Relaxed structures from a DFT study of the gas-phase reaction MoOCl4 + Si(NH2)(OSiH3)3 → Mo(OSi(OSiH3)3)(NH2)Cl4; second reactant: a molecular model of an amino group on oxide, surface modeled: silicon oxynitride

They can include metastable forms and fragments. Learned potentials proposed many of the starting structures.

A free molecule (4 Cl, 11 H, 1 Mo, 1 N, 4 O and 4 Si atoms, singlet), relaxed in ωB97X-D3(BJ):
25
pbc="F F F"
Mo 0.256 1.602 -1.674
Cl -1.462 -0.005 -2.044
Cl 2.128 2.894 -1.589
Cl -1.044 3.159 -2.77
Cl 1.028 0.879 -3.715
N -0.666 2.382 -0.198
H -0.613 1.982 0.734
H -1.339 3.133 -0.273
O 0.89 0.418 -0.477
Si 0.458 -0.771 0.628
O 0.324 -2.168 -0.122
Si 0.213 -2.948 -1.579
H 0.914 -4.244 -1.409
H 0.878 -2.144 -2.628
H -1.211 -3.191 -1.898
O -0.912 -0.261 1.308
Si -2.542 -0.528 1.147
H -2.794 -1.715 0.303
H -3.164 0.691 0.581
H -3.068 -0.758 2.515
O 1.641 -0.801 1.716
Si 2.367 0.345 2.656
H 3.793 0.455 2.274
H 2.241 -0.053 4.077
H 1.684 1.649 2.437

The reactants' complex (4 Cl, 11 H, 1 Mo, 1 N, 4 O and 4 Si atoms, singlet), relaxed in ωB97X-D3(BJ):
25
pbc="F F F"
Mo 2.283 0.623 -1.644
Cl 2.047 2.578 -0.454
Cl 4.421 0.454 -0.539
Cl 2.549 -1.609 -2.084
Cl 3.18 1.465 -3.495
O 0.675 0.582 -2.038
N 1.693 -0.222 0.383
H 2.194 -1.105 0.454
H 2.13 0.404 1.055
Si -0.04 -0.426 0.7
O -0.736 1.012 0.645
Si -1.433 2.351 -0.015
H -1.044 2.509 -1.432
H -2.904 2.184 0.085
H -1.007 3.526 0.778
O -0.614 -1.475 -0.371
Si -1.496 -1.531 -1.767
H -2.216 -0.246 -1.945
H -0.605 -1.796 -2.916
H -2.477 -2.633 -1.62
O -0.137 -1.04 2.191
Si -1.351 -1.336 3.27
H -2.652 -1.362 2.554
H -1.366 -0.262 4.293
H -1.094 -2.646 3.911
